Relaxed structures from a DFT study of C at the asymmetric 52.2° grain boundary (3 -4 0)/(2 -11 10) (Σ75) in CsCl-type RuAl

They can include metastable forms and reference structures, such as a clean host or a free molecule. Learned potentials proposed many of the starting structures, and made any amorphous part.

A form of the boundary (Al155C4Ru155), relaxed in r2SCAN:
314
Lattice="8.9491 0 0.0076 -2.983 14.9152 0.0062 3.9841 2.3665 31.6163" pbc="T T T"
Ru -1.492 7.458 0
Ru 4.47 7.457 0.006
Al -0.003 5.349 0.221
Al 2.983 5.35 0.233
Al 5.959 5.355 0.239
Ru 1.486 3.264 0.546
Ru 7.446 3.262 0.544
Ru 4.47 3.267 0.552
Al -0.001 1.186 0.892
Al 2.981 1.189 0.888
Al 5.944 1.186 0.892
Ru -1.487 14.018 1.206
Ru 1.481 14.02 1.209
Ru 4.471 14.023 1.212
Al 0.013 11.947 1.573
Al 2.984 11.95 1.565
Al 5.966 11.949 1.565
Ru -1.478 9.866 1.844
Ru 1.503 9.866 1.84
Ru 4.48 9.865 1.845
Al 0.029 7.76 2.061
Al 2.984 7.76 2.073
Al 5.971 7.759 2.069
Ru 1.489 5.638 2.295
Ru 4.468 5.651 2.314
Ru 7.476 5.65 2.296
Al -0.016 3.547 2.636
Al 2.975 3.562 2.644
Al 5.953 3.567 2.651
Ru 1.489 1.477 2.986
Ru 4.447 1.491 3.007
Ru 7.417 1.473 2.97
Al -0.014 14.313 3.325
Al 2.927 14.319 3.289
Al 5.98 14.319 3.301
Ru -1.492 12.251 3.675
Ru 1.505 12.253 3.696
Ru 4.475 12.257 3.686
Al 0.047 10.187 3.952
Al 3.009 10.179 3.961
Al 5.966 10.178 3.953
Ru 4.487 8.072 4.139
Ru 7.504 8.09 4.108
Ru 1.523 8.073 4.153
Al 0.054 5.944 4.337
Al 2.94 5.942 4.332
Al 6.003 5.958 4.29
Ru 1.464 3.823 4.732
Ru 7.442 3.875 4.737
Ru 4.448 3.881 4.755
Al 8.867 1.765 5.002
Al 2.949 1.787 5.121
Al 5.918 1.811 5.111
Ru 4.399 14.588 5.335
Ru -1.503 14.611 5.456
Ru 1.436 14.628 5.465
Al 5.987 12.528 5.834
Al 0.019 12.565 5.842
Al 2.988 12.549 5.9
Ru 7.513 10.493 6.039
Al 6.027 8.378 6.12
Ru 1.567 10.487 6.108
Ru 4.506 10.472 6.132
Al 0.078 8.382 6.168
Al 3.034 8.358 6.22
Ru 4.52 6.188 6.302
Ru 7.5 6.253 6.338
Ru 1.544 6.202 6.473
Al 2.871 4.102 6.822
Al 5.973 4.124 6.841
Al 8.926 4.175 6.797
Ru 1.283 2.044 7.163
Ru 7.42 2.147 7.239
Al 5.751 14.867 7.246
Ru 4.359 2.19 7.333
Al 2.909 14.973 7.35
Al -0.022 14.928 7.58
Al 6.068 10.735 8.12
Al 0.098 10.862 8.05
Al 6.048 6.457 8.223
Ru 7.551 8.602 8.248
Ru 4.451 12.887 8.216
Ru 7.525 12.854 8.244
Al 3.178 6.436 8.295
Al 0.018 6.518 8.291
Ru 4.649 8.528 8.285
Al 3.065 10.679 8.295
Ru 1.615 12.956 8.312
Ru 1.597 8.557 8.408
Ru 2.225 2.063 9.429
C 0.065 9.305 9.405
Ru 6.769 14.996 9.37
Ru 4.182 15.536 9.431
Al 8.644 2.839 9.493
Ru 6.149 3.447 9.489
C 3.109 13.656 9.539
Al 4.65 1.412 9.596
Ru 1.234 4.896 9.706
Al 3.713 4.087 9.825
Al 7.469 5.486 10.266
Ru 4.846 6.251 10.275
Ru 8.865 7.648 10.492
Al 6.328 8.286 10.481
Ru 3.878 9.082 10.519
Ru 7.832 10.456 10.484
Al 2.368 7.047 10.566
Ru 3.008 11.889 10.664
Al 1.543 9.788 10.771
Al 5.376 11.146 10.841
Al 0.48 12.488 10.78
Ru 7.011 13.166 10.964
Ru 2.097 14.487 11.113
Al 4.606 13.878 11.275
Al -0.383 15.313 11.414
Ru 9.039 1.11 11.532
Al 6.519 1.804 11.627
Ru 4.06 2.467 11.743
Al 1.598 3.206 11.782
Ru 8.073 3.795 11.895
Al 5.572 4.514 12.054
Ru 3.045 5.233 12.172
Al 0.559 5.87 12.267
Ru 6.973 6.657 12.395
Al 4.45 7.389 12.513
Ru 1.942 8.089 12.667
Al 8.411 8.809 12.696
Ru 5.936 9.453 12.676
Ru 0.975 10.897 12.847
Al 3.467 10.2 12.851
Al 7.454 11.513 13.011
Ru 5 12.242 13.083
Al 2.513 12.925 13.152
Ru 0.019 13.605 13.191
Al 6.504 14.321 13.412
Ru 4.014 15.019 13.477
Al 1.528 15.679 13.584
Ru 2.014 1.504 13.686
Al 8.475 2.19 13.881
Ru 6.006 2.865 13.926
Al 3.524 3.567 14.046
Ru 9.983 4.243 14.149
Al 7.5 4.924 14.222
Ru 5.011 5.652 14.344
Al 2.524 6.319 14.444
Ru 8.968 7.038 14.511
Al 6.468 7.767 14.633
Ru 3.974 8.463 14.729
Al 1.479 9.208 14.854
Ru 7.955 9.861 14.919
Al 5.472 10.542 14.991
Ru 2.988 11.27 15.095
Al 0.499 11.956 15.172
Ru 6.968 12.641 15.273
Al 4.485 13.344 15.383
Ru 1.996 14.019 15.449
Al -0.486 14.724 15.548
Ru 5.982 15.419 15.715
Al 6.48 1.193 15.806
Ru 3.995 1.881 15.896
Al 10.463 2.577 16.063
Ru 7.981 3.281 16.163
Al 5.492 3.956 16.229
Ru 3.009 4.659 16.339
Al 9.478 5.344 16.439
Ru 6.989 6.03 16.516
Al 4.505 6.758 16.62
Ru 2.022 7.44 16.692
Al 8.498 8.092 16.758
Ru 6.004 8.837 16.883
Al 3.509 9.534 16.979
Ru 1.009 10.263 17.1
Al 7.453 10.981 17.168
Ru 4.966 11.648 17.267
Al 2.477 12.376 17.389
Ru -0.006 13.058 17.462
Al 6.453 13.733 17.565
Ru 3.971 14.435 17.685
Al 1.502 15.111 17.731
Ru 7.963 15.796 17.926
Al 8.449 1.621 18.028
Ru 5.963 2.282 18.135
Al 3.473 2.979 18.2
Ru 9.958 3.695 18.421
Al 7.465 4.375 18.459
Ru 4.977 5.058 18.529
Al 2.523 5.787 18.601
Ru 9.002 6.403 18.764
Al 6.51 7.1 18.761
Ru 4.041 7.847 18.936
Al 1.566 8.491 18.915
Ru 8.035 9.211 18.945
Al 5.528 9.911 19.098
Ru 3.004 10.644 19.217
Al 0.469 11.43 19.337
Ru 6.932 12.067 19.44
Al 4.405 12.787 19.558
Ru 1.905 13.506 19.716
Al 8.379 14.095 19.83
Ru 5.917 14.833 19.869
Al 3.459 15.496 19.984
Ru 0.938 16.191 20.08
Al 10.36 1.987 20.198
Al 5.371 3.422 20.337
Ru 7.88 2.814 20.499
Ru 2.966 4.134 20.648
Al 9.497 4.812 20.831
Al 4.601 6.154 20.77
Al 8.434 7.512 20.841
Ru 6.969 5.411 20.947
Al 7.609 10.254 21.046
Ru 2.145 6.844 21.127
Ru 6.099 8.218 21.093
Al 3.649 9.014 21.131
Ru 1.112 9.652 21.119
Ru 5.131 11.049 21.336
Al 2.508 11.814 21.345
Al 6.264 13.213 21.786
Ru 8.743 12.404 21.906
Al 5.327 15.888 22.016
C 6.868 3.644 22.072
Ru 3.828 13.853 22.122
Al 1.333 14.461 22.119
Ru 5.795 1.765 22.18
Ru 3.208 2.304 22.241
C 9.912 7.995 22.206
Ru 7.752 15.238 22.183
Ru 8.38 8.743 23.203
Ru 8.362 4.344 23.299
Al 6.912 6.621 23.317
Ru 5.328 8.772 23.326
Al 9.959 10.783 23.321
Al 6.799 10.865 23.317
Ru 2.453 4.446 23.367
Ru 5.526 4.413 23.396
Ru 2.426 8.698 23.363
Al 3.929 10.844 23.389
Al 3.909 6.566 23.491
Al 9.879 6.439 23.561
Al 10 2.372 24.032
Al 7.068 2.328 24.262
Ru 5.618 15.111 24.278
Al 4.226 2.433 24.365
Ru 2.557 15.153 24.372
Ru 8.694 15.256 24.449
Al 1.051 13.125 24.814
Al 4.004 13.176 24.771
Al 7.106 13.198 24.79
Ru 8.433 11.098 25.138
Ru 2.477 11.047 25.274
Ru 5.457 11.113 25.309
Al 6.943 8.942 25.392
Al 9.899 8.918 25.443
Ru 5.471 6.829 25.479
Ru 8.41 6.814 25.503
Al 3.95 8.922 25.492
Ru 2.464 6.807 25.573
Al 6.99 4.752 25.712
Al 9.958 4.735 25.77
Al 3.99 4.773 25.778
Ru 8.541 2.672 26.146
Ru 11.48 2.689 26.155
Ru 5.578 2.713 26.276
Al 4.059 15.489 26.501
Al 7.028 15.513 26.49
Al 1.11 15.535 26.61
Ru 2.535 13.426 26.875
Ru 5.529 13.419 26.856
Ru 8.513 13.477 26.879
Al 3.975 11.342 27.322
Al 7.037 11.358 27.28
Al 9.923 11.356 27.274
Ru 2.474 9.211 27.504
Ru 5.49 9.229 27.473
Ru 8.454 9.227 27.458
Al 4.011 7.123 27.658
Al 6.968 7.121 27.65
Al 9.93 7.113 27.66
Ru 5.502 5.044 27.925
Ru 8.472 5.047 27.916
Ru 11.469 5.05 27.936
Al 3.997 2.981 28.311
Al 7.051 2.981 28.323
Al 9.991 2.988 28.287
Ru 2.561 15.828 28.641
Ru 5.53 15.809 28.604
Ru 8.488 15.823 28.625
Al 4.025 13.733 28.96
Al 7.002 13.738 28.967
Al 9.993 13.753 28.976
Ru 2.501 11.65 29.316
Ru 5.51 11.649 29.298
Ru 8.488 11.662 29.316
Al 4.006 9.541 29.543
Al 6.993 9.541 29.539
Al 9.948 9.54 29.551
Ru 5.497 7.435 29.767
Ru 8.474 7.434 29.772
Ru 11.456 7.434 29.767
Al 4.011 5.352 30.047
Al 6.993 5.351 30.047
Al 9.964 5.353 30.039
Ru 5.506 3.278 30.399
Ru 8.496 3.28 30.402
Ru 11.465 3.283 30.405
Al 4.033 16.115 30.72
Al 6.996 16.111 30.723
Al 9.978 16.115 30.72
Ru 2.531 14.039 31.067
Ru 5.507 14.034 31.06
Ru 8.491 14.036 31.065
Al 4.018 11.946 31.372
Al 6.994 11.95 31.379
Al 9.98 11.951 31.39
Ru 5.507 9.843 31.605

A form of the boundary (Al155C4Ru155), relaxed in r2SCAN:
314
Lattice="8.9491 0 0.0024 -2.983 14.9152 0.0025 0.6239 0.5957 31.6632" pbc="T T T"
Ru -1.492 7.458 0
Ru 1.489 7.456 0.001
Al -0.001 5.367 0.285
Al 2.988 5.365 0.27
Al 5.968 5.365 0.277
Ru 1.495 3.283 0.606
Ru 4.481 3.282 0.596
Ru 7.464 3.285 0.611
Al 0.009 1.198 0.917
Al 2.988 1.197 0.917
Al 5.971 1.196 0.913
Ru -1.49 14.017 1.173
Ru 1.492 14.013 1.174
Ru 4.48 14.015 1.172
Al -0.02 11.931 1.49
Al 2.985 11.929 1.487
Al 5.969 11.931 1.491
Ru -1.501 9.847 1.806
Ru 4.468 9.847 1.809
Ru 1.479 9.85 1.818
Al -0.014 7.752 2.089
Al 2.973 7.756 2.079
Al 5.954 7.754 2.085
Ru 1.497 5.658 2.36
Ru 4.463 5.656 2.357
Ru 7.445 5.662 2.369
Al 0.026 3.581 2.721
Al 2.994 3.569 2.711
Al 5.957 3.577 2.71
Ru 1.513 1.488 3.008
Ru 4.495 1.488 2.999
Ru 7.477 1.501 2.994
Al 3.005 14.31 3.238
Al 5.988 14.315 3.243
Al 0.003 14.309 3.254
Ru -1.502 12.231 3.61
Ru 1.478 12.218 3.562
Ru 4.477 12.23 3.573
Al -0.043 10.16 3.926
Al 2.977 10.162 3.932
Al 5.948 10.158 3.911
Ru 1.473 8.079 4.154
Ru 4.441 8.063 4.161
Ru 7.421 8.075 4.161
Al 5.9 5.949 4.413
Al 0.003 5.959 4.402
Al 2.977 5.955 4.424
Ru 1.545 3.876 4.842
Ru 4.469 3.852 4.843
Ru 7.464 3.878 4.788
Al 0.052 1.826 5.091
Al 3.047 1.781 5.105
Al 6.006 1.8 5.094
Ru 1.529 14.576 5.303
Ru 4.533 14.635 5.311
Ru -1.463 14.62 5.372
Al 2.972 12.505 5.619
Al -0.032 12.519 5.689
Al 5.962 12.553 5.702
Ru 1.417 10.47 6.015
Ru 4.491 10.463 6.038
Ru -1.575 10.479 6.097
Al -0.069 8.398 6.199
Al 2.967 8.441 6.238
Al 5.88 8.373 6.234
Ru 7.378 6.266 6.423
Ru 1.46 6.332 6.491
Ru 4.393 6.26 6.559
Al 5.962 4.142 6.833
Al 0.035 4.288 6.782
Al 3.025 4.182 7.002
Al 3.088 14.88 7.216
Ru 1.647 2.098 7.348
Ru 7.654 2.19 7.323
Al 0.119 14.802 7.255
Al 6.001 14.894 7.316
Ru 4.615 2.012 7.373
Ru 4.411 12.779 7.722
Ru 1.445 12.737 7.855
Al 2.92 10.734 8.075
Al -0.177 10.862 8.163
Al -0.183 6.627 8.34
C 0.225 2.947 8.437
Al 5.905 6.638 8.392
Al 2.847 6.826 8.45
Ru 7.334 8.71 8.386
Ru 1.3 8.797 8.362
Ru 4.425 8.778 8.513
Al 5.931 10.927 8.455
Ru -1.578 13.235 8.636
Ru 2.126 14.83 9.439
Al 4.746 14.23 9.517
Al 2.63 0.645 9.603
Ru 0.219 1.3 9.583
Al 6.645 1.946 9.68
Ru 4.209 2.728 9.673
Ru 8.286 4.039 9.808
C 1.403 12.976 9.774
Al 1.805 3.333 9.936
Ru 3.408 5.273 10.204
Al 5.832 4.648 10.259
Ru 1.392 11.054 10.426
Al 0.96 6.014 10.521
Ru 7.332 6.748 10.45
Ru -0.135 8.751 10.478
Ru 2.374 8.136 10.595
Ru 6.321 9.467 10.63
Al 4.815 7.408 10.67
Al 3.858 10.198 10.771
Al -1.176 11.607 10.876
Ru 5.346 12.264 10.893
Ru 0.289 13.673 11.218
Al 2.931 13.069 11.282
Al -2.187 14.388 11.432
Ru 7.242 0.277 11.614
Al 4.717 0.964 11.724
Ru 2.255 1.596 11.799
Al 8.746 2.341 11.9
Ru 6.271 2.98 11.988
Al 3.793 3.665 12.179
Ru 1.32 4.358 12.218
Al 7.802 5.045 12.346
Ru 5.316 5.754 12.448
Al 2.842 6.434 12.519
Ru 0.333 7.221 12.575
Al 6.781 7.878 12.689
Ru 4.305 8.58 12.776
Al 1.83 9.299 12.782
Ru -0.632 9.946 12.769
Al 5.813 10.653 12.963
Ru 3.318 11.34 13.012
Al 0.834 12.028 13.148
Ru -1.648 12.7 13.232
Al 4.818 13.402 13.366
Ru 2.284 14.124 13.516
Al -0.201 14.818 13.65
Ru 0.302 0.599 13.749
Al 6.756 1.318 13.908
Ru 4.274 1.991 14.004
Al 1.793 2.691 14.116
Ru 8.266 3.381 14.198
Al 5.789 4.072 14.316
Ru 3.304 4.77 14.412
Al 0.823 5.452 14.498
Ru 7.296 6.181 14.569
Al 4.794 6.865 14.691
Ru 2.295 7.567 14.724
Al -0.18 8.281 14.832
Ru 6.299 8.973 14.904
Al 3.795 9.655 15.016
Ru 1.304 10.355 15.05
Al -1.169 11.043 15.171
Ru 5.292 11.735 15.252
Al 2.811 12.421 15.352
Ru 0.319 13.121 15.466
Al -2.164 13.814 15.579
Ru 4.299 14.515 15.699
Al 4.791 0.301 15.831
Ru 2.3 1.003 15.964
Al 8.762 1.704 16.084
Ru 6.279 2.397 16.197
Al 3.787 3.097 16.311
Ru 1.307 3.783 16.411
Al 7.767 4.475 16.491
Ru 5.295 5.163 16.613
Al 2.804 5.863 16.647
Ru 0.3 6.545 16.759
Al 6.779 7.237 16.831
Ru 4.303 7.951 16.939
Al 1.805 8.653 16.972
Ru -0.697 9.337 17.094
Al 5.775 10.066 17.164
Ru 3.295 10.748 17.251
Al 0.809 11.446 17.347
Ru -1.668 12.137 17.465
Al 4.805 12.827 17.547
Ru 2.325 13.527 17.659
Al -0.158 14.199 17.755
Ru 6.297 14.919 17.914
Al 6.799 0.7 18.013
Ru 4.314 1.394 18.147
Al 1.78 2.116 18.297
Ru 8.247 2.818 18.43
Al 5.765 3.49 18.515
Ru 3.28 4.178 18.651
Al 0.786 4.865 18.7
Ru 7.23 5.572 18.894
Al 4.769 6.219 18.88
Ru 2.294 6.937 18.886
Al -0.182 7.64 18.974
Ru 6.266 8.297 19.088
Al 3.756 9.084 19.144
Ru 1.283 9.763 19.215
Al -1.204 10.473 19.316
Ru 5.279 11.16 19.445
Al 2.805 11.853 19.484
Ru 0.328 12.538 19.675
Al -2.147 13.176 19.763
Ru 4.343 13.922 19.863
Al 1.881 14.554 19.939
Ru -0.644 15.241 20.049
Al 8.786 1.13 20.231
Ru 6.31 1.844 20.445
Al 3.668 2.449 20.381
Ru 1.252 3.254 20.769
Al 7.774 3.911 20.787
Al 2.74 5.32 20.892
Ru 0.278 6.05 21.033
Al 1.783 8.11 20.993
Ru 4.224 7.382 21.068
Al 5.639 9.504 21.142
Ru 5.206 4.464 21.237
Ru 6.733 6.767 21.185
Ru -0.733 8.77 21.213
Al 0.767 10.869 21.404
Ru 3.191 10.244 21.459
Al 4.793 12.185 21.727
C 5.195 2.542 21.889
Ru -1.688 11.479 21.855
Ru 2.39 12.79 21.99
Al -0.047 13.571 21.983
Al 1.852 1.288 22.146
Ru 6.379 14.218 22.08
Al 3.969 14.873 22.06
Ru 4.473 0.688 22.224
Ru 8.176 2.283 23.027
Ru 2.173 6.739 23.15
Al 0.667 4.591 23.208
Al 3.752 8.692 23.213
C 6.374 12.57 23.226
Ru 5.298 6.721 23.301
Ru -0.735 6.808 23.277
Al 0.693 8.88 23.271
Al 6.781 8.89 23.323
Al 6.775 4.656 23.5
Al 3.679 4.784 23.587
Ru 5.153 2.781 23.808
Ru 2.188 2.739 23.941
Al 0.598 0.624 24.347
Ru -1.055 13.328 24.34
Ru 4.952 13.42 24.315
Ru 1.984 13.505 24.29
Al 3.51 0.638 24.447
Al 6.479 0.716 24.408
Al 3.574 11.336 24.661
Al 0.636 11.376 24.83
Al 6.564 11.23 24.881
Ru 2.205 9.258 25.104
Ru 5.138 9.185 25.172
Ru -0.779 9.252 25.24
Al 0.719 7.145 25.429
Al 3.632 7.077 25.425
Al 6.667 7.12 25.464
Ru 5.181 5.048 25.648
Ru 8.174 5.039 25.566
Ru 2.108 5.055 25.625
Al 0.636 2.965 25.961
Al 3.627 3.013 26.044
Al 6.63 2.999 25.974
Ru 8.062 0.898 26.291
Ru 2.065 0.882 26.352
Ru 5.069 0.941 26.36
Al 0.593 13.718 26.569
Al 3.552 13.737 26.558
Al 6.546 13.692 26.572
Ru 5.054 11.642 26.821
Ru 2.129 11.666 26.82
Ru -0.865 11.64 26.874
Al 3.621 9.563 27.239
Al 0.698 9.569 27.25
Al 6.595 9.559 27.26
Ru -0.823 7.442 27.502
Ru 5.125 7.439 27.509
Ru 2.158 7.455 27.502
Al 3.622 5.356 27.731
Al 6.642 5.358 27.737
Al 0.651 5.359 27.752
Ru 2.121 3.288 28.09
Ru 5.12 3.299 28.1
Ru 8.1 3.287 28.052
Al 0.61 1.203 28.42
Al 3.594 1.207 28.425
Al 6.596 1.209 28.409
Ru -0.879 14.017 28.668
Ru 2.104 14.03 28.664
Ru 5.085 14.03 28.655
Al 6.572 11.937 28.942
Al 0.642 11.941 28.953
Al 3.604 11.949 28.952
Ru -0.847 9.856 29.294
Ru 2.136 9.862 29.306
Ru 5.102 9.86 29.303
Al 0.644 7.764 29.578
Al 3.625 7.762 29.584
Al 6.612 7.766 29.574
Ru 5.12 5.667 29.845
Ru 2.131 5.67 29.854
Ru 8.099 5.671 29.857
Al 0.629 3.587 30.172
Al 3.614 3.589 30.175
Al 6.618 3.587 30.173
Ru 2.118 1.503 30.491
Ru 5.106 1.505 30.489
Ru 8.088 1.501 30.49
Al 0.627 14.322 30.749
Al 3.61 14.321 30.746
Al 6.589 14.32 30.746
Ru -0.866 12.233 31.052
Ru 2.118 12.235 31.067
Ru 5.104 12.235 31.057
Al 0.63 10.153 31.386
Al 3.611 10.153 31.393
Al 6.6 10.151 31.378
Ru 5.109 8.062 31.661
